Relaxed surfaces of K2Na2Ba3SrIr12Ge12 (P4mm)

Miller indices refer to the conventional cell with roughly a = 5.9 Å, c = 19.6 Å. A slab's termination, or an adsorbate's site, needn't be the most stable one. Unless it was free, the lattice is the bulk crystal's, which may come from another functional.

A (001) slab (3 Ba, 12 Ge, 12 Ir, 2 K, 2 Na and 1 Sr atoms), relaxed in r2SCAN with the first 12 atoms held:
32
Lattice="5.9146 0 0 0 5.9146 0 0 0 32.7988" pbc="T T F"
Sr 0 0 13.061
Ba 2.957 2.957 13.064
Ge 2.957 0 14.698
Ge 0 2.957 14.698
Ir 1.474 1.474 15.962
Ir 4.441 1.474 15.962
Ir 1.474 4.441 15.962
Ir 4.441 4.441 15.962
Ge 0 0 17.245
Ge 2.957 2.957 17.229
Ba 2.957 0 19.027
Ba 0 2.957 19.027
Na 2.957 0 7.911
Na 0 2.957 7.911
Ge 0 0 8.842
Ge 2.957 2.957 8.857
Ir 1.474 1.474 10.184
Ir 4.44 1.474 10.184
Ir 1.474 4.44 10.184
Ir 4.44 4.44 10.184
Ge 2.957 0 11.446
Ge 0 2.957 11.446
Ge 0 0 20.804
Ge 2.957 2.957 20.8
Ir 1.479 1.479 22.051
Ir 4.435 1.479 22.051
Ir 1.479 4.435 22.051
Ir 4.435 4.435 22.051
Ge 2.957 0 23.362
Ge 0 2.957 23.362
K 0 0 24.903
K 2.957 2.957 24.905
